Relaxed structures from a DFT study of As in place of N at the 180° domain wall on (10-10) in wurtzite AlN

They can include metastable forms and reference structures, such as a clean host or a free molecule. Learned potentials proposed many of the starting structures, and made any amorphous part.

The defect with the wall at one place (Al108AsN107), relaxed in r2SCAN+rVV10:
216
Lattice="9.9454 0 0 0 9.3111 0 -0.0006 1.5534 24.2525" pbc="T T T"
N 2.723 2.242 0.943
Al 4.641 2.242 0.949
N 7.693 2.242 0.94
Al 9.612 2.241 0.949
N 2.723 5.347 0.944
Al 4.641 5.347 0.949
N 7.693 5.347 0.941
Al 9.613 5.347 0.95
N 2.723 8.451 0.941
Al 4.641 8.451 0.947
N 7.693 8.451 0.938
Al 9.613 8.451 0.946
N 0.25 0.69 1.81
Al 2.137 0.691 1.801
N 5.222 0.69 1.813
Al 7.108 0.69 1.798
N 0.251 3.793 1.806
Al 2.137 3.793 1.8
N 5.222 3.794 1.811
Al 7.108 3.793 1.796
N 0.251 6.901 1.806
Al 2.137 6.9 1.799
N 5.222 6.899 1.811
Al 7.108 6.9 1.795
N 2.723 0.691 3.597
Al 4.616 0.691 3.602
N 7.695 0.691 3.593
Al 9.589 0.691 3.596
N 2.723 3.792 3.596
Al 4.615 3.793 3.6
N 7.695 3.792 3.59
Al 9.589 3.791 3.592
N 2.723 6.901 3.596
Al 4.615 6.9 3.6
N 7.695 6.901 3.59
Al 9.59 6.902 3.592
N 0.234 2.241 4.481
Al 2.131 2.242 4.487
N 5.205 2.243 4.489
Al 7.103 2.242 4.481
N 0.236 5.347 4.462
Al 2.133 5.347 4.481
N 5.205 5.347 4.482
Al 7.101 5.347 4.471
N 0.234 8.452 4.481
Al 2.131 8.451 4.488
N 5.205 8.45 4.489
Al 7.103 8.451 4.481
Al 9.582 5.347 6.237
N 2.713 2.24 6.281
Al 4.609 2.242 6.278
N 7.686 2.243 6.271
Al 9.583 2.24 6.267
N 2.717 5.347 6.273
Al 4.609 5.347 6.271
N 7.686 5.347 6.256
N 2.713 8.453 6.281
Al 4.609 8.451 6.278
N 7.686 8.45 6.271
Al 9.583 8.453 6.267
N 0.231 3.807 7.126
Al 7.089 3.8 7.149
N 0.231 6.887 7.127
Al 7.089 6.893 7.149
N 0.22 0.691 7.165
Al 2.115 0.691 7.177
N 5.195 0.691 7.171
Al 7.095 0.691 7.162
Al 2.127 3.796 7.166
N 5.194 3.798 7.166
Al 2.127 6.897 7.166
N 5.194 6.895 7.166
N 7.681 3.806 8.932
Al 9.578 3.824 8.893
N 7.681 6.887 8.932
Al 9.578 6.869 8.893
N 2.689 0.691 8.975
Al 4.586 0.691 8.959
N 7.68 0.691 8.955
Al 9.58 0.691 8.963
N 2.706 3.799 8.962
Al 4.598 3.803 8.959
N 2.706 6.895 8.962
Al 4.598 6.891 8.959
N 5.179 2.245 9.833
N 0.224 2.296 9.782
Al 7.054 2.255 9.802
N 0.215 5.347 9.842
Al 7.089 5.347 9.842
N 0.224 8.398 9.782
N 5.179 8.448 9.833
Al 7.054 8.439 9.802
Al 2.127 2.248 9.877
Al 2.118 5.347 9.856
N 5.196 5.347 9.867
Al 2.127 8.446 9.877
Al 9.46 2.521 11.488
Al 9.46 8.173 11.488
N 7.595 2.32 11.583
N 2.721 5.347 11.649
N 7.7 5.347 11.636
N 7.595 8.374 11.583
N 2.792 2.262 11.657
Al 4.675 2.259 11.659
Al 4.599 5.347 11.67
Al 9.589 5.347 11.657
N 2.792 8.432 11.657
Al 4.675 8.435 11.659
Al 2.161 3.791 12.53
Al 7.083 3.825 12.526
N 0.238 3.854 12.534
N 0.238 6.84 12.534
Al 2.161 6.904 12.53
Al 7.083 6.868 12.526
N 5.22 10.002 12.539
Al 7.228 10.003 12.522
N 5.189 3.817 12.559
N 5.189 6.877 12.559
As 0.046 10.002 12.6
Al 2.386 10.003 12.598
Al 0.342 3.787 14.427
N 2.264 3.787 14.414
Al 5.327 3.801 14.434
N 7.255 3.794 14.405
Al 0.342 6.908 14.427
N 2.264 6.907 14.414
Al 5.327 6.893 14.434
N 7.255 6.901 14.404
Al 5.332 10.003 14.424
N 7.229 10.003 14.427
N 2.377 10.003 14.509
Al 0.485 10.003 14.772
Al 7.837 2.238 15.288
Al 2.895 2.276 15.326
N 4.768 2.256 15.31
Al 2.842 5.347 15.278
N 4.736 5.347 15.303
Al 7.835 5.347 15.278
N 9.72 5.347 15.303
Al 2.895 8.418 15.326
N 4.768 8.438 15.31
Al 7.837 8.457 15.288
N 9.73 2.285 15.409
N 9.73 8.409 15.409
Al 5.356 2.245 17.102
N 7.245 2.245 17.094
N 2.273 2.253 17.116
Al 0.367 5.348 17.1
N 2.265 5.348 17.087
Al 5.343 5.347 17.093
N 7.238 5.348 17.079
N 2.272 8.442 17.116
Al 5.356 8.449 17.102
N 7.245 8.449 17.094
Al 0.376 2.279 17.176
Al 0.376 8.416 17.176
Al 2.859 3.806 17.996
N 4.755 3.798 17.989
Al 7.823 3.801 17.986
N 9.719 3.821 18.026
Al 2.859 6.889 17.996
N 4.755 6.896 17.989
Al 7.823 6.894 17.986
N 9.719 6.874 18.026
Al 2.861 10.003 17.994
N 4.756 10.003 17.985
Al 7.83 10.003 17.985
N 9.733 10.003 18.012
Al 0.363 3.807 19.805
N 2.262 3.8 19.786
Al 5.336 3.797 19.782
N 7.231 3.798 19.778
Al 0.363 6.889 19.806
N 2.262 6.895 19.786
Al 5.336 6.898 19.782
N 7.232 6.897 19.778
Al 0.366 10.003 19.801
N 2.263 10.003 19.785
Al 5.338 10.003 19.779
N 7.235 10.003 19.777
Al 2.852 2.245 20.668
N 4.746 2.244 20.669
Al 7.823 2.245 20.663
N 9.718 2.246 20.679
Al 2.853 5.348 20.675
N 4.745 5.348 20.673
Al 7.821 5.348 20.669
N 9.714 5.348 20.695
N 9.718 8.449 20.679
Al 2.852 8.45 20.668
N 4.746 8.451 20.669
Al 7.823 8.45 20.664
Al 0.359 2.245 22.473
N 2.245 2.244 22.457
Al 5.331 2.244 22.466
N 7.217 2.244 22.453
Al 0.359 5.348 22.482
N 2.245 5.348 22.463
Al 5.331 5.348 22.47
N 7.216 5.348 22.458
Al 0.359 8.451 22.474
N 2.245 8.451 22.457
Al 5.331 8.451 22.466
N 7.217 8.451 22.454
Al 2.828 3.795 23.322
N 4.746 3.795 23.326
Al 7.799 3.795 23.318
N 9.718 3.794 23.33
Al 2.828 6.901 23.322
N 4.746 6.9 23.327
Al 7.799 6.9 23.319
N 9.718 6.901 23.331
Al 2.827 10.004 23.319
N 4.746 10.004 23.325
Al 7.799 10.004 23.316
N 9.718 10.004 23.326

The defect with the wall at one place (Al108AsN107), relaxed in r2SCAN+rVV10:
216
Lattice="9.9454 0 0 0 9.3111 0 -0.0006 1.5534 24.2525" pbc="T T T"
N 2.724 2.242 0.943
Al 4.642 2.242 0.948
N 7.695 2.242 0.942
Al 9.614 2.241 0.947
N 2.723 5.347 0.943
Al 4.642 5.347 0.949
N 7.695 5.347 0.943
Al 9.614 5.347 0.949
N 2.724 8.451 0.941
Al 4.642 8.451 0.947
N 7.695 8.451 0.94
Al 9.614 8.451 0.945
N 0.253 0.69 1.809
Al 2.14 0.691 1.801
N 5.225 0.69 1.812
Al 7.112 0.69 1.8
N 0.254 3.793 1.806
Al 2.14 3.794 1.8
N 5.225 3.794 1.81
Al 7.111 3.794 1.798
N 0.254 6.901 1.806
Al 2.14 6.9 1.799
N 5.225 6.899 1.81
Al 7.111 6.9 1.798
N 2.731 0.691 3.596
Al 4.624 0.691 3.602
N 7.703 0.691 3.595
Al 9.597 0.691 3.597
N 2.731 3.793 3.595
Al 4.624 3.793 3.6
N 7.703 3.793 3.593
Al 9.597 3.791 3.593
N 2.731 6.901 3.595
Al 4.624 6.9 3.6
N 7.703 6.901 3.593
Al 9.597 6.902 3.593
N 0.244 2.241 4.481
Al 2.142 2.242 4.487
N 5.216 2.243 4.488
Al 7.114 2.242 4.484
N 0.246 5.347 4.463
Al 2.143 5.347 4.48
N 5.216 5.347 4.482
Al 7.112 5.347 4.476
N 0.244 8.452 4.482
Al 2.142 8.451 4.487
N 5.216 8.45 4.489
Al 7.114 8.451 4.484
Al 9.596 5.347 6.241
N 2.728 2.241 6.279
Al 4.624 2.243 6.278
N 7.7 2.243 6.275
Al 9.598 2.241 6.269
N 2.731 5.347 6.269
Al 4.624 5.347 6.27
N 7.7 5.347 6.263
N 2.728 8.453 6.279
Al 4.624 8.451 6.278
N 7.701 8.45 6.275
Al 9.598 8.453 6.269
N 0.246 3.806 7.13
N 0.246 6.887 7.13
N 0.239 0.691 7.166
Al 2.135 0.691 7.176
N 5.214 0.691 7.17
Al 7.114 0.691 7.167
Al 2.142 3.797 7.164
N 5.212 3.798 7.166
Al 7.106 3.799 7.157
Al 2.142 6.896 7.164
N 5.212 6.895 7.166
Al 7.107 6.894 7.157
N 7.701 3.805 8.943
Al 9.598 3.823 8.9
N 7.701 6.888 8.943
Al 9.598 6.871 8.9
N 2.714 0.691 8.973
Al 4.612 0.691 8.958
N 7.708 0.691 8.96
Al 9.607 0.691 8.965
N 2.726 3.801 8.955
Al 4.618 3.802 8.956
N 2.726 6.893 8.955
Al 4.618 6.892 8.956
N 5.218 2.245 9.828
N 0.241 2.296 9.788
Al 7.091 2.251 9.817
N 0.235 5.347 9.842
N 0.241 8.398 9.788
N 5.218 8.448 9.828
Al 7.092 8.443 9.817
Al 2.149 2.252 9.872
Al 2.14 5.347 9.858
N 5.211 5.347 9.867
Al 7.107 5.347 9.854
Al 2.149 8.442 9.872
Al 9.484 2.477 11.509
Al 9.484 8.217 11.509
N 2.844 2.291 11.629
Al 4.718 2.279 11.641
N 7.612 2.296 11.622
N 7.704 5.347 11.647
Al 9.603 5.347 11.646
N 2.844 8.403 11.629
Al 4.718 8.415 11.641
N 7.612 8.398 11.622
N 2.722 5.347 11.653
Al 4.611 5.347 11.662
Al 2.144 3.785 12.544
Al 2.144 6.909 12.544
N 5.214 3.822 12.583
Al 7.086 3.826 12.567
N 0.243 3.851 12.551
N 0.243 6.844 12.551
N 5.214 6.872 12.583
Al 7.086 6.868 12.567
As 0.283 10.003 12.603
Al 2.55 10.003 12.562
N 5.222 10.003 12.571
Al 7.177 10.003 12.561
N 2.713 3.788 14.354
Al 4.605 3.803 14.375
N 7.711 3.797 14.35
Al 9.602 3.789 14.364
N 2.713 6.906 14.354
Al 4.605 6.892 14.375
N 7.711 6.897 14.35
Al 9.602 6.906 14.364
N 2.841 10.003 14.428
Al 4.707 10.003 14.422
N 7.616 10.003 14.433
Al 9.468 10.003 14.709
Al 2.151 2.232 15.244
N 0.221 5.347 15.239
Al 2.135 5.347 15.223
N 5.202 5.347 15.241
Al 7.13 5.347 15.229
Al 2.151 8.463 15.244
N 0.218 2.284 15.34
N 5.205 2.277 15.262
Al 7.097 2.281 15.255
N 0.217 8.41 15.34
N 5.205 8.417 15.262
Al 7.097 8.413 15.255
N 2.274 2.246 17.131
N 7.227 2.25 17.129
Al 5.304 2.252 17.138
Al 0.332 5.348 17.121
N 2.254 5.348 17.105
Al 5.311 5.348 17.119
N 7.232 5.348 17.108
N 2.274 8.449 17.131
Al 5.304 8.443 17.137
N 7.227 8.445 17.129
Al 0.363 2.268 17.188
Al 0.363 8.427 17.188
Al 2.844 3.804 17.981
N 4.728 3.804 17.998
Al 7.814 3.801 17.986
N 9.699 3.813 18.02
Al 2.843 6.891 17.981
N 4.728 6.891 17.998
Al 7.814 6.894 17.986
N 9.699 6.882 18.021
Al 2.85 10.003 17.986
N 4.734 10.003 17.995
Al 7.81 10.003 17.984
N 9.703 10.003 18.004
Al 0.354 3.805 19.803
N 2.249 3.799 19.78
Al 5.325 3.799 19.789
N 7.22 3.799 19.782
Al 0.354 6.89 19.803
N 2.249 6.896 19.781
Al 5.325 6.896 19.789
N 7.219 6.897 19.782
Al 0.353 10.003 19.799
N 2.249 10.003 19.782
Al 5.328 10.003 19.788
N 7.222 10.003 19.782
Al 2.839 2.245 20.663
N 4.734 2.245 20.67
Al 7.811 2.246 20.664
N 9.707 2.246 20.675
Al 2.841 5.348 20.669
N 4.734 5.348 20.677
Al 7.811 5.348 20.67
N 9.704 5.348 20.69
Al 2.839 8.45 20.664
Al 7.811 8.45 20.665
N 9.707 8.449 20.676
N 4.734 8.451 20.67
Al 0.353 2.244 22.47
N 2.239 2.245 22.456
Al 5.325 2.244 22.467
N 7.211 2.245 22.456
Al 0.353 5.348 22.479
N 2.239 5.348 22.46
Al 5.325 5.348 22.471
N 7.21 5.348 22.461
Al 0.353 8.451 22.471
N 2.239 8.451 22.456
Al 5.325 8.451 22.467
N 7.211 8.451 22.456
Al 2.823 3.795 23.32
N 4.742 3.795 23.326
Al 7.795 3.795 23.32
N 9.714 3.794 23.328
Al 2.823 6.9 23.321
N 4.742 6.901 23.326
Al 7.795 6.9 23.321
N 9.714 6.901 23.329
Al 2.823 10.004 23.318
N 4.742 10.004 23.324
Al 7.795 10.004 23.318
N 9.714 10.004 23.324
